Relaxed structures from a DFT study of these cases:
- a 2-atom Ir cluster on Si(111), with one CH3 on each top Si atom
- a single Ir adatom on Si(111), with one CH3 on each top Si atom
- a 3-atom Ir cluster on Si(111), with one CH3 on each top Si atom
- a 4-atom Ir cluster on Si(111), with one CH3 on each top Si atom
- a 5-atom Ir cluster on Si(111), with one CH3 on each top Si atom
- a 6-atom Ir cluster on Si(111), with one CH3 on each top Si atom

They can include metastable forms and reference structures, such as a clean host or a free molecule. Learned potentials proposed many of the starting structures, and made any amorphous part.

A slab (C9H36Ir2Si54, net moment 4 μB), relaxed in PBEsol with the first 27 atoms held:
101
Lattice="11.531 0 0 -5.7655 9.9861 0 0 0 29.4" pbc="T T F"
H 1.919 1.111 2
H 5.762 1.111 2
H 9.606 1.111 2
H -0.003 4.44 2
H 3.841 4.44 2
H 7.684 4.44 2
H -1.925 7.769 2
H 1.919 7.769 2
H 5.762 7.769 2
Si 1.919 1.111 3.496
Si 5.762 1.111 3.496
Si 9.606 1.111 3.496
Si -0.003 4.44 3.496
Si 3.841 4.44 3.496
Si 7.684 4.44 3.496
Si -1.925 7.769 3.496
Si 1.919 7.769 3.496
Si 5.762 7.769 3.496
Si 3.841 0.002 4.28
Si 7.684 0.002 4.28
Si 11.528 0.002 4.28
Si 1.919 3.33 4.28
Si 5.762 3.33 4.28
Si 9.606 3.33 4.28
Si -0.003 6.659 4.28
Si 3.841 6.659 4.28
Si 7.684 6.659 4.28
Si 3.839 0.001 6.626
Si 11.528 0.002 6.626
Si -1.92 3.33 6.623
Si 1.917 3.333 6.625
Si 5.763 3.333 6.625
Si -0.004 6.657 6.625
Si 3.84 6.66 6.626
Si 7.684 6.66 6.625
Si 1.918 9.985 6.626
Si -0.001 2.22 7.409
Si 3.839 2.223 7.4
Si 7.687 2.221 7.397
Si -1.926 5.548 7.405
Si 1.919 5.551 7.409
Si 5.762 5.551 7.407
Si -3.848 8.878 7.41
Si -0.005 8.876 7.408
Si 3.841 8.878 7.408
Si 3.825 2.231 9.747
Si 7.704 2.231 9.743
Si 0.001 2.221 9.757
Si -1.923 5.548 9.751
Si 1.916 5.551 9.757
Si 5.761 5.552 9.754
Si -3.849 8.877 9.758
Si -0.007 8.86 9.758
Si 3.839 8.877 9.756
Si 5.766 1.116 10.473
Si 9.612 1.108 10.547
Si -0.004 4.44 10.547
Si 3.84 4.447 10.546
Si 7.683 4.445 10.543
Si 5.76 7.769 10.548
Si 1.918 1.107 10.553
Si -1.935 7.764 10.554
Si 1.921 7.768 10.555
C 5.794 1.154 12.399
C 7.679 4.429 12.447
C -1.955 7.701 12.449
C 1.929 1.126 12.455
C 9.629 1.114 12.451
C -0.005 4.444 12.451
C 3.833 4.452 12.45
C 1.922 7.776 12.458
C 5.756 7.765 12.452
H 6.482 0.321 12.723
H 4.715 0.998 12.721
H 10.294 0.325 12.834
H 2.259 2.106 12.834
H 6.169 2.117 12.778
H 9.993 2.079 12.836
H 0.639 3.644 12.847
H 8.312 3.617 12.838
H -1.022 4.285 12.844
H 2.814 4.302 12.84
H 6.659 4.288 12.839
H 0.363 5.404 12.843
H 4.205 5.413 12.838
H 8.064 5.38 12.848
H -1.32 6.885 12.826
H 6.383 6.95 12.845
H -2.976 7.544 12.83
H 4.736 7.629 12.843
H 6.15 8.714 12.85
H 2.609 0.365 12.876
H 0.922 0.935 12.857
H 8.628 0.938 12.873
H 4.471 3.654 12.861
H 2.531 6.949 12.857
H 0.902 7.676 12.867
H -1.578 8.64 12.931
H 2.342 8.717 12.851
Ir 5.298 0.073 14.426
Ir -0.903 9.265 16.455

A slab (C9H36Ir2Si54, net moment 4 μB), relaxed in rev-vdW-DF2 with the first 27 atoms held:
101
Lattice="11.531 0 0 -5.7655 9.9861 0 0 0 29.4" pbc="T T F"
H 1.919 1.111 2
H 5.762 1.111 2
H 9.606 1.111 2
H -0.003 4.44 2
H 3.841 4.44 2
H 7.684 4.44 2
H -1.925 7.769 2
H 1.919 7.769 2
H 5.762 7.769 2
Si 1.919 1.111 3.496
Si 5.762 1.111 3.496
Si 9.606 1.111 3.496
Si -0.003 4.44 3.496
Si 3.841 4.44 3.496
Si 7.684 4.44 3.496
Si -1.925 7.769 3.496
Si 1.919 7.769 3.496
Si 5.762 7.769 3.496
Si 3.841 0.002 4.28
Si 7.684 0.002 4.28
Si 11.528 0.002 4.28
Si 1.919 3.33 4.28
Si 5.762 3.33 4.28
Si 9.606 3.33 4.28
Si -0.003 6.659 4.28
Si 3.841 6.659 4.28
Si 7.684 6.659 4.28
Si 3.839 0.001 6.637
Si 7.684 -0.001 6.637
Si 11.528 0.002 6.637
Si -1.92 3.33 6.633
Si 1.916 3.333 6.635
Si 5.763 3.332 6.636
Si -0.003 6.658 6.637
Si 3.84 6.659 6.637
Si 7.684 6.659 6.637
Si -0.002 2.22 7.432
Si 3.839 2.222 7.422
Si 7.688 2.222 7.419
Si -1.925 5.548 7.427
Si 1.919 5.551 7.432
Si 5.762 5.551 7.43
Si -3.848 8.878 7.431
Si -0.005 8.877 7.43
Si 3.841 8.878 7.431
Si 0 2.221 9.79
Si 3.826 2.229 9.778
Si 7.703 2.23 9.773
Si -1.923 5.547 9.782
Si 1.917 5.55 9.789
Si 5.762 5.551 9.787
Si -3.849 8.876 9.787
Si -0.006 8.861 9.79
Si 3.84 8.876 9.789
Si 5.766 1.117 10.514
Si 1.918 1.106 10.589
Si 9.611 1.108 10.585
Si -0.004 4.44 10.587
Si 3.841 4.444 10.587
Si 7.684 4.444 10.583
Si -1.935 7.762 10.586
Si 1.921 7.767 10.592
Si 5.761 7.768 10.588
C 5.802 1.172 12.447
C 1.929 1.115 12.501
C 9.621 1.112 12.5
C -0.006 4.444 12.501
C 3.836 4.445 12.501
C 7.681 4.431 12.498
C -1.952 7.72 12.493
C 1.92 7.77 12.506
C 5.759 7.766 12.502
H 6.468 0.342 12.787
H 4.74 1.038 12.791
H 6.192 2.132 12.811
H 2.587 0.332 12.91
H 10.269 0.314 12.888
H 0.92 0.945 12.902
H 8.615 0.952 12.914
H 2.284 2.081 12.89
H 9.996 2.069 12.889
H 0.628 3.638 12.897
H 4.463 3.638 12.907
H 8.3 3.612 12.891
H -1.022 4.298 12.895
H 2.818 4.306 12.893
H 6.662 4.307 12.892
H 0.374 5.397 12.895
H 4.221 5.397 12.893
H 8.08 5.374 12.898
H -1.325 6.904 12.88
H 2.525 6.941 12.902
H 6.373 6.943 12.896
H -2.972 7.574 12.878
H 4.74 7.644 12.895
H 0.901 7.667 12.909
H -1.57 8.658 12.944
H 2.339 8.706 12.903
H 6.165 8.707 12.9
Ir 5.316 0.168 14.64
Ir -0.899 9.242 16.625

A slab (C9H36Ir3Si54, net moment 1 μB), relaxed in r2SCAN+rVV10 with the first 27 atoms held:
102
Lattice="11.531 0 0 -5.7655 9.9861 0 0 0 29.4" pbc="T T F"
H 1.919 1.111 2
H 5.762 1.111 2
H 9.606 1.111 2
H -0.003 4.44 2
H 3.841 4.44 2
H 7.684 4.44 2
H -1.925 7.769 2
H 1.919 7.769 2
H 5.762 7.769 2
Si 1.919 1.111 3.496
Si 5.762 1.111 3.496
Si 9.606 1.111 3.496
Si -0.003 4.44 3.496
Si 3.841 4.44 3.496
Si 7.684 4.44 3.496
Si -1.925 7.769 3.496
Si 1.919 7.769 3.496
Si 5.762 7.769 3.496
Si 3.841 0.002 4.28
Si 7.684 0.002 4.28
Si 11.528 0.002 4.28
Si 1.919 3.33 4.28
Si 5.762 3.33 4.28
Si 9.606 3.33 4.28
Si -0.003 6.659 4.28
Si 3.841 6.659 4.28
Si 7.684 6.659 4.28
Si 3.837 0.001 6.634
Si 7.681 0.002 6.635
Si 11.526 0.003 6.632
Si -1.923 3.333 6.631
Si 1.91 3.331 6.628
Si 5.761 3.334 6.633
Si -0.008 6.663 6.634
Si 3.837 6.66 6.633
Si 7.682 6.661 6.633
Si -0.009 2.221 7.432
Si 3.831 2.227 7.413
Si 7.683 2.225 7.419
Si 1.911 5.549 7.419
Si -1.931 5.551 7.426
Si 5.757 5.554 7.426
Si -3.853 8.881 7.427
Si -0.009 8.883 7.437
Si 3.837 8.881 7.423
Si -0.008 2.225 9.787
Si 3.814 2.239 9.762
Si 7.701 2.24 9.771
Si 1.909 5.543 9.768
Si -1.926 5.554 9.777
Si 5.758 5.558 9.779
Si -3.851 8.88 9.779
Si -0.012 8.868 9.799
Si 3.843 8.885 9.774
Si 5.755 1.136 10.501
Si 1.91 1.11 10.583
Si 9.601 1.111 10.59
Si -0.013 4.444 10.587
Si 3.833 4.453 10.577
Si 7.678 4.454 10.581
Si -1.944 7.765 10.593
Si 1.926 7.761 10.556
Si 5.757 7.776 10.583
C 5.717 1.265 12.429
C 1.923 1.113 12.487
C 9.603 1.095 12.492
C -0.028 4.434 12.49
C 7.667 4.441 12.486
C 3.81 4.462 12.482
C -1.983 7.73 12.488
C 1.948 7.704 12.46
C 5.75 7.771 12.487
H 4.667 1.138 12.746
H 6.13 2.225 12.748
H 6.426 0.411 12.756
H 2.57 6.89 12.831
H 0.924 7.543 12.826
H 2.555 0.316 12.885
H 10.241 0.294 12.869
H 8.605 0.937 12.909
H 0.917 0.969 12.884
H 9.982 2.038 12.891
H 2.296 2.063 12.875
H 0.584 3.621 12.882
H 4.398 3.642 12.895
H 8.224 3.589 12.88
H -1.043 4.299 12.868
H 2.792 4.366 12.864
H 6.647 4.387 12.874
H 8.122 5.349 12.885
H 0.354 5.37 12.904
H 4.226 5.393 12.87
H -1.373 6.914 12.883
H 6.326 6.931 12.877
H -3.002 7.592 12.853
H 4.734 7.693 12.878
H 2.321 8.64 12.881
H -1.592 8.653 12.932
H 6.19 8.688 12.882
Ir 5.799 0.264 14.463
Ir 0.671 8.245 15.219
Ir 0.544 7.11 17.113

A slab (C9H36Ir3Si54, net moment 3 μB), relaxed in r2SCAN+rVV10 with the first 27 atoms held:
102
Lattice="11.531 0 0 -5.7655 9.9861 0 0 0 29.4" pbc="T T F"
H 1.919 1.111 2
H 5.762 1.111 2
H 9.606 1.111 2
H -0.003 4.44 2
H 3.841 4.44 2
H 7.684 4.44 2
H -1.925 7.769 2
H 1.919 7.769 2
H 5.762 7.769 2
Si 1.919 1.111 3.496
Si 5.762 1.111 3.496
Si 9.606 1.111 3.496
Si -0.003 4.44 3.496
Si 3.841 4.44 3.496
Si 7.684 4.44 3.496
Si -1.925 7.769 3.496
Si 1.919 7.769 3.496
Si 5.762 7.769 3.496
Si 3.841 0.002 4.28
Si 7.684 0.002 4.28
Si 11.528 0.002 4.28
Si 1.919 3.33 4.28
Si 5.762 3.33 4.28
Si 9.606 3.33 4.28
Si -0.003 6.659 4.28
Si 3.841 6.659 4.28
Si 7.684 6.659 4.28
Si 3.84 0.014 6.622
Si 7.691 0.002 6.635
Si 11.52 0.002 6.635
Si 1.913 3.33 6.631
Si 5.761 3.326 6.629
Si 9.604 3.332 6.632
Si -0.008 6.662 6.631
Si 3.837 6.661 6.636
Si 7.682 6.658 6.63
Si -0.01 2.222 7.429
Si 3.834 2.229 7.429
Si 7.682 2.222 7.428
Si 5.757 5.544 7.418
Si -1.93 5.552 7.426
Si 1.911 5.55 7.42
Si -3.843 8.886 7.4
Si -0.01 8.889 7.406
Si 3.837 8.875 7.456
Si -3.825 8.904 9.741
Si -0.018 8.902 9.749
Si -0.012 2.222 9.78
Si 3.836 2.234 9.782
Si 7.687 2.222 9.779
Si 1.907 5.538 9.77
Si 5.76 5.533 9.767
Si -1.931 5.554 9.777
Si 3.839 8.885 9.828
Si 1.881 7.765 10.534
Si 5.802 7.764 10.509
Si 1.911 1.122 10.577
Si 5.756 1.127 10.578
Si 9.601 1.125 10.611
Si -0.018 4.441 10.582
Si 7.682 4.44 10.582
Si 3.828 4.453 10.59
Si -1.926 7.778 10.564
C 6.003 7.695 12.411
C 1.646 7.77 12.436
C 1.896 1.083 12.48
C 5.732 1.159 12.48
C 9.586 1.155 12.508
C -0.035 4.427 12.485
C 7.68 4.443 12.488
C 3.775 4.45 12.488
C -1.911 7.804 12.473
H 6.795 6.991 12.66
H 0.586 7.681 12.666
H 6.057 2.135 12.845
H 2.776 4.184 12.837
H 4.99 7.309 12.764
H -1.422 8.705 12.846
H 6.231 8.711 12.774
H 2.044 8.76 12.797
H 2.531 0.28 12.859
H 10.143 0.319 12.944
H 6.398 0.412 12.915
H 0.887 0.925 12.866
H 4.726 0.981 12.863
H 8.569 1.079 12.898
H 2.267 2.021 12.894
H 10.019 2.082 12.887
H 0.559 3.6 12.876
H 8.199 3.566 12.877
H 4.474 3.722 12.903
H -1.052 4.312 12.862
H 6.663 4.438 12.887
H 8.185 5.327 12.88
H 0.373 5.351 12.898
H 4.015 5.424 12.924
H -1.381 6.937 12.872
H 2.216 6.913 12.876
H -2.919 7.788 12.885
Ir 4.977 7.974 14.526
Ir 2.629 8.014 14.568
Ir 3.842 8.326 16.582

A slab (C9H36Ir3Si54, net moment 1 μB), relaxed in r2SCAN+rVV10 with the first 27 atoms held:
102
Lattice="11.531 0 0 -5.7655 9.9861 0 0 0 29.4" pbc="T T F"
H 1.919 1.111 2
H 5.762 1.111 2
H 9.606 1.111 2
H -0.003 4.44 2
H 3.841 4.44 2
H 7.684 4.44 2
H -1.925 7.769 2
H 1.919 7.769 2
H 5.762 7.769 2
Si 1.919 1.111 3.496
Si 5.762 1.111 3.496
Si 9.606 1.111 3.496
Si -0.003 4.44 3.496
Si 3.841 4.44 3.496
Si 7.684 4.44 3.496
Si -1.925 7.769 3.496
Si 1.919 7.769 3.496
Si 5.762 7.769 3.496
Si 3.841 0.002 4.28
Si 7.684 0.002 4.28
Si 11.528 0.002 4.28
Si 1.919 3.33 4.28
Si 5.762 3.33 4.28
Si 9.606 3.33 4.28
Si -0.003 6.659 4.28
Si 3.841 6.659 4.28
Si 7.684 6.659 4.28
Si 3.841 -0.001 6.63
Si 7.686 0 6.63
Si 11.529 0 6.628
Si -1.923 3.332 6.628
Si 1.914 3.332 6.622
Si 5.763 3.334 6.628
Si -0.004 6.66 6.629
Si 3.841 6.658 6.627
Si 7.685 6.659 6.629
Si -0.002 2.219 7.409
Si 3.837 2.223 7.397
Si 7.685 2.221 7.409
Si 1.918 5.548 7.406
Si -1.926 5.551 7.417
Si 5.763 5.551 7.416
Si -3.846 8.877 7.416
Si -0.002 8.879 7.419
Si 3.843 8.876 7.412
Si 3.821 2.234 9.744
Si 0 2.224 9.757
Si 7.7 2.229 9.76
Si -1.924 5.548 9.767
Si 1.916 5.545 9.751
Si 5.764 5.552 9.767
Si -3.848 8.874 9.767
Si 0 8.861 9.775
Si 3.843 8.872 9.76
Si 5.755 1.121 10.486
Si 9.617 1.105 10.544
Si 1.916 1.107 10.553
Si -0.002 4.439 10.556
Si 3.84 4.447 10.554
Si 7.684 4.444 10.564
Si -1.929 7.766 10.567
Si 1.93 7.755 10.557
Si 5.762 7.769 10.565
C 9.629 1.108 12.444
C 5.664 1.272 12.424
C 1.927 1.113 12.459
C -0.007 4.431 12.46
C 7.682 4.443 12.47
C 3.83 4.463 12.459
C 1.953 7.697 12.451
C -1.926 7.762 12.471
C 5.763 7.775 12.47
H 6.224 0.263 12.699
H 4.604 1.277 12.703
H 6.156 2.199 12.715
H 10.253 0.303 12.838
H 8.619 0.952 12.84
H 2.313 2.057 12.849
H 10 2.052 12.846
H -1.02 4.308 12.846
H 2.817 4.344 12.848
H 4.224 5.407 12.838
H 2.553 6.858 12.806
H 2.545 0.303 12.852
H 0.919 0.981 12.856
H 0.6 3.612 12.85
H 8.247 3.599 12.872
H 4.444 3.662 12.873
H 6.667 4.383 12.866
H 0.393 5.365 12.859
H 8.132 5.359 12.858
H -1.344 6.926 12.862
H 6.353 6.946 12.863
H 0.948 7.589 12.864
H -2.939 7.683 12.869
H 4.751 7.686 12.869
H 2.371 8.608 12.888
H -1.478 8.677 12.874
H 6.189 8.701 12.858
Ir 6.041 0.347 14.46
Ir 8.067 0.101 15.352
Ir 3.503 9.249 16.996

A slab (C9H36Ir3Si54, net moment 1 μB), relaxed in r2SCAN+rVV10 with the first 27 atoms held:
102
Lattice="11.531 0 0 -5.7655 9.9861 0 0 0 29.4" pbc="T T F"
H 1.919 1.111 2
H 5.762 1.111 2
H 9.606 1.111 2
H -0.003 4.44 2
H 3.841 4.44 2
H 7.684 4.44 2
H -1.925 7.769 2
H 1.919 7.769 2
H 5.762 7.769 2
Si 1.919 1.111 3.496
Si 5.762 1.111 3.496
Si 9.606 1.111 3.496
Si -0.003 4.44 3.496
Si 3.841 4.44 3.496
Si 7.684 4.44 3.496
Si -1.925 7.769 3.496
Si 1.919 7.769 3.496
Si 5.762 7.769 3.496
Si 3.841 0.002 4.28
Si 7.684 0.002 4.28
Si 11.528 0.002 4.28
Si 1.919 3.33 4.28
Si 5.762 3.33 4.28
Si 9.606 3.33 4.28
Si -0.003 6.659 4.28
Si 3.841 6.659 4.28
Si 7.684 6.659 4.28
Si 3.838 0.001 6.628
Si 7.685 0.002 6.628
Si 11.528 0.002 6.629
Si -1.922 3.33 6.628
Si 1.918 3.329 6.629
Si 5.765 3.33 6.63
Si -3.845 6.661 6.629
Si -0.009 6.66 6.622
Si 3.843 6.661 6.629
Si -0.002 2.219 7.418
Si 3.842 2.221 7.412
Si 7.688 2.221 7.412
Si -1.925 5.548 7.413
Si 5.765 5.55 7.412
Si 1.914 5.553 7.396
Si -3.848 8.879 7.419
Si -0.004 8.877 7.405
Si 3.841 8.88 7.416
Si 1.892 5.563 9.742
Si -0.003 2.217 9.769
Si 3.84 2.204 9.764
Si 7.691 2.221 9.76
Si -1.929 5.549 9.761
Si 5.781 5.556 9.764
Si -3.847 8.879 9.77
Si -0.009 8.869 9.751
Si 3.843 8.88 9.766
Si 5.774 1.1 10.535
Si 3.829 4.451 10.472
Si 1.916 1.11 10.572
Si 9.607 1.11 10.566
Si -0.011 4.436 10.556
Si 7.691 4.433 10.568
Si -1.927 7.766 10.559
Si 1.917 7.776 10.553
Si 5.762 7.772 10.566
C 5.8 1.063 12.438
C 3.736 4.54 12.402
C 1.933 1.108 12.476
C 9.614 1.112 12.469
C 0.003 4.443 12.461
C 7.727 4.441 12.465
C -1.924 7.766 12.462
C 1.904 7.786 12.458
C 5.758 7.761 12.471
H 4.364 3.622 12.712
H 2.695 4.449 12.724
H 4.187 5.498 12.699
H 6.4 0.232 12.811
H 6.237 1.992 12.824
H 8.344 3.625 12.847
H 0.406 5.38 12.85
H 8.142 5.376 12.844
H 0.889 7.675 12.845
H 2.308 8.723 12.843
H 2.524 0.274 12.859
H 10.212 0.286 12.858
H 0.922 1.009 12.875
H 4.793 0.966 12.851
H 8.605 1.016 12.874
H 2.363 2.025 12.886
H 10.037 2.04 12.858
H 0.608 3.624 12.856
H -1.007 4.328 12.857
H 6.732 4.322 12.91
H -1.317 6.948 12.854
H 6.319 6.912 12.867
H 2.506 6.976 12.869
H -2.935 7.646 12.854
H 4.741 7.702 12.864
H -1.521 8.7 12.856
H 6.209 8.673 12.868
Ir 4.484 4.037 14.493
Ir 5.794 2.441 15.355
Ir 6.762 1.97 17.284

A slab (C9H36Ir3Si54, net moment 3 μB), relaxed in r2SCAN+rVV10 with the first 27 atoms held:
102
Lattice="11.531 0 0 -5.7655 9.9861 0 0 0 29.4" pbc="T T F"
H 1.919 1.111 2
H 5.762 1.111 2
H 9.606 1.111 2
H -0.003 4.44 2
H 3.841 4.44 2
H 7.684 4.44 2
H -1.925 7.769 2
H 1.919 7.769 2
H 5.762 7.769 2
Si 1.919 1.111 3.496
Si 5.762 1.111 3.496
Si 9.606 1.111 3.496
Si -0.003 4.44 3.496
Si 3.841 4.44 3.496
Si 7.684 4.44 3.496
Si -1.925 7.769 3.496
Si 1.919 7.769 3.496
Si 5.762 7.769 3.496
Si 3.841 0.002 4.28
Si 7.684 0.002 4.28
Si 11.528 0.002 4.28
Si 1.919 3.33 4.28
Si 5.762 3.33 4.28
Si 9.606 3.33 4.28
Si -0.003 6.659 4.28
Si 3.841 6.659 4.28
Si 7.684 6.659 4.28
Si 11.529 -0.001 6.627
Si 1.917 3.331 6.626
Si 5.762 3.328 6.631
Si 9.608 3.328 6.625
Si 0 6.671 6.617
Si 3.848 6.657 6.63
Si 7.678 6.656 6.631
Si -1.928 9.985 6.627
Si 1.922 9.983 6.626
Si -0.002 2.218 7.411
Si 3.838 2.218 7.407
Si 7.686 2.215 7.406
Si 5.762 5.542 7.439
Si -1.916 5.554 7.383
Si 1.916 5.556 7.393
Si -3.848 8.875 7.415
Si -0.003 8.885 7.415
Si 3.844 8.875 7.416
Si -1.893 5.569 9.72
Si 1.91 5.565 9.734
Si -0.001 2.216 9.759
Si 3.838 2.205 9.755
Si 7.692 2.199 9.753
Si 5.77 5.547 9.806
Si -3.849 8.872 9.764
Si 0.001 8.889 9.766
Si 3.851 8.87 9.766
Si 0.004 4.438 10.537
Si 3.813 4.43 10.513
Si 7.739 4.431 10.483
Si 1.916 1.103 10.558
Si 5.763 1.12 10.568
Si 9.616 1.102 10.558
Si -1.92 7.774 10.55
Si 1.921 7.776 10.554
Si 5.768 7.769 10.587
C -0.006 4.45 12.446
C 3.558 4.425 12.414
C 7.931 4.413 12.395
C 1.897 1.086 12.461
C 5.727 1.137 12.466
C 9.614 1.105 12.464
C -1.929 7.752 12.454
C 1.898 7.806 12.457
C 5.757 7.781 12.486
H 2.492 4.345 12.623
H 8.558 3.568 12.68
H 6.818 4.271 12.693
H 8.361 5.372 12.702
H 4.718 0.936 12.833
H 0.879 0.958 12.834
H 0.546 3.598 12.847
H 4.111 3.551 12.85
H -1.022 4.39 12.834
H 0.444 5.364 12.839
H 3.959 5.403 12.802
H -1.299 6.951 12.843
H -2.938 7.608 12.847
H 0.886 7.657 12.838
H 2.252 8.77 12.826
H 10.147 0.236 12.855
H 2.499 0.264 12.852
H 6.387 0.374 12.884
H 8.598 1.08 12.861
H 2.292 2.013 12.88
H 10.104 1.997 12.859
H 6.031 2.102 12.884
H 6.311 6.937 12.912
H 2.538 7.037 12.891
H 4.739 7.707 12.874
H -1.548 8.694 12.855
H 6.195 8.701 12.877
Ir 6.876 4.541 14.485
Ir 4.527 4.582 14.561
Ir 5.762 4.761 16.577

A slab (C9H36Ir3Si54, net moment 3 μB), relaxed in r2SCAN+rVV10 with the first 27 atoms held:
102
Lattice="11.531 0 0 -5.7655 9.9861 0 0 0 29.4" pbc="T T F"
H 1.919 1.111 2
H 5.762 1.111 2
H 9.606 1.111 2
H -0.003 4.44 2
H 3.841 4.44 2
H 7.684 4.44 2
H -1.925 7.769 2
H 1.919 7.769 2
H 5.762 7.769 2
Si 1.919 1.111 3.496
Si 5.762 1.111 3.496
Si 9.606 1.111 3.496
Si -0.003 4.44 3.496
Si 3.841 4.44 3.496
Si 7.684 4.44 3.496
Si -1.925 7.769 3.496
Si 1.919 7.769 3.496
Si 5.762 7.769 3.496
Si 3.841 0.002 4.28
Si 7.684 0.002 4.28
Si 11.528 0.002 4.28
Si 1.919 3.33 4.28
Si 5.762 3.33 4.28
Si 9.606 3.33 4.28
Si -0.003 6.659 4.28
Si 3.841 6.659 4.28
Si 7.684 6.659 4.28
Si 3.843 0.015 6.619
Si 7.691 0.001 6.632
Si 11.521 -0.001 6.633
Si 1.915 3.328 6.628
Si 5.764 3.327 6.628
Si 9.606 3.329 6.629
Si -0.005 6.661 6.628
Si 3.84 6.659 6.633
Si 7.686 6.657 6.627
Si -0.006 2.218 7.417
Si 3.839 2.228 7.417
Si 7.686 2.22 7.418
Si -1.925 5.549 7.414
Si 1.915 5.547 7.408
Si 5.763 5.545 7.408
Si -3.839 8.884 7.386
Si -0.007 8.886 7.395
Si 3.839 8.872 7.444
Si -3.819 8.899 9.724
Si -0.015 8.895 9.738
Si -0.009 2.216 9.767
Si 3.841 2.232 9.769
Si 7.691 2.215 9.769
Si -1.926 5.547 9.764
Si 1.913 5.534 9.756
Si 5.767 5.53 9.756
Si 3.844 8.879 9.814
Si -1.922 7.77 10.542
Si 1.887 7.758 10.516
Si 5.812 7.761 10.489
Si 1.919 1.118 10.555
Si 5.762 1.12 10.559
Si 9.607 1.117 10.591
Si -0.01 4.434 10.561
Si 7.689 4.433 10.562
Si 3.837 4.45 10.57
C 1.635 7.744 12.416
C 6.009 7.741 12.4
C 1.913 1.097 12.459
C 9.599 1.141 12.489
C 5.742 1.157 12.462
C -0.025 4.416 12.465
C 7.691 4.442 12.469
C 3.803 4.468 12.47
C -1.925 7.792 12.452
H 0.571 7.644 12.627
H 6.666 6.919 12.683
H 4.905 7.559 12.711
H 6.411 8.714 12.704
H 2.538 0.289 12.845
H 4.73 1.02 12.846
H 6.107 2.119 12.825
H -1.043 4.297 12.841
H 2.795 4.266 12.838
H -2.939 7.762 12.847
H -1.449 8.696 12.836
H 2.019 8.735 12.799
H 10.147 0.295 12.92
H 6.375 0.383 12.898
H 0.904 0.961 12.855
H 8.583 1.077 12.882
H 2.304 2.034 12.859
H 10.046 2.06 12.873
H 0.57 3.587 12.853
H 8.21 3.567 12.862
H 4.465 3.707 12.886
H 6.675 4.437 12.869
H 0.38 5.338 12.883
H 8.197 5.328 12.858
H 4.106 5.434 12.886
H -1.392 6.929 12.856
H 2.203 6.885 12.855
Ir 2.606 7.981 14.549
Ir 4.956 7.964 14.476
Ir 3.837 8.286 16.553

A slab (C9H36Ir3Si54, net moment 1 μB), relaxed in r2SCAN+rVV10 with the first 27 atoms held:
102
Lattice="11.531 0 0 -5.7655 9.9861 0 0 0 29.4" pbc="T T F"
H 1.919 1.111 2
H 5.762 1.111 2
H 9.606 1.111 2
H -0.003 4.44 2
H 3.841 4.44 2
H 7.684 4.44 2
H -1.925 7.769 2
H 1.919 7.769 2
H 5.762 7.769 2
Si 1.919 1.111 3.496
Si 5.762 1.111 3.496
Si 9.606 1.111 3.496
Si -0.003 4.44 3.496
Si 3.841 4.44 3.496
Si 7.684 4.44 3.496
Si -1.925 7.769 3.496
Si 1.919 7.769 3.496
Si 5.762 7.769 3.496
Si 3.841 0.002 4.28
Si 7.684 0.002 4.28
Si 11.528 0.002 4.28
Si 1.919 3.33 4.28
Si 5.762 3.33 4.28
Si 9.606 3.33 4.28
Si -0.003 6.659 4.28
Si 3.841 6.659 4.28
Si 7.684 6.659 4.28
Si 3.839 -0.001 6.607
Si 7.665 0.01 6.632
Si -1.919 3.335 6.626
Si 1.922 3.316 6.625
Si 5.772 3.344 6.624
Si -3.843 6.664 6.626
Si 0.002 6.652 6.63
Si 3.83 6.655 6.643
Si 5.721 9.973 6.643
Si -0.005 2.211 7.406
Si 3.858 2.212 7.378
Si 7.691 2.233 7.412
Si 1.916 5.53 7.425
Si -1.921 5.553 7.415
Si 5.766 5.563 7.418
Si -3.852 8.894 7.371
Si -0.015 8.873 7.405
Si 3.78 8.864 7.47
Si 0.018 2.206 9.75
Si 3.883 2.205 9.711
Si -3.764 8.911 9.694
Si 7.717 2.24 9.76
Si 1.912 5.486 9.781
Si -1.905 5.556 9.764
Si 5.788 5.578 9.768
Si 0.029 8.887 9.75
Si 3.91 8.901 9.855
Si 1.964 1.128 10.527
Si 5.809 1.117 10.537
Si 3.883 4.408 10.502
Si -1.909 7.783 10.538
Si 5.868 7.817 10.499
Si 9.631 1.158 10.598
Si -0.013 4.402 10.571
Si 7.7 4.465 10.558
Si 1.828 7.661 10.642
H 0.298 6.937 12.154
Ir 3.446 8.038 12.228
C 5.508 8.162 12.293
C 5.92 1.121 12.436
C 2.033 1.225 12.424
C 3.972 4.189 12.397
C -2.217 7.837 12.42
C 9.628 1.369 12.489
C -0.007 4.391 12.484
C 7.675 4.59 12.457
C 1.029 7.675 12.51
H 5.8 9.187 12.538
H -3.291 7.745 12.594
H 6.843 0.624 12.743
H 1.871 2.255 12.748
H 9.316 2.383 12.743
H 4.124 3.161 12.729
H 0.493 8.594 12.72
H 3.01 0.91 12.792
H 5.957 2.138 12.825
H 4.857 4.771 12.818
H 7.344 5.588 12.752
H -1.9 8.791 12.842
H 1.285 0.598 12.908
H 5.085 0.608 12.913
H 10.618 1.194 12.912
H -0.174 3.387 12.871
H 6.994 3.868 12.908
H 8.663 4.426 12.888
H 2.963 4.486 12.868
H 0.939 4.759 12.889
H -0.794 5.032 12.884
H 8.95 0.663 12.974
H -1.714 7.045 12.974
H 5.904 7.493 13.061
H 1.348 7.179 13.446
Ir 3.657 6.008 13.706
Ir 3.108 8.088 14.685
H 4.455 8.332 15.41
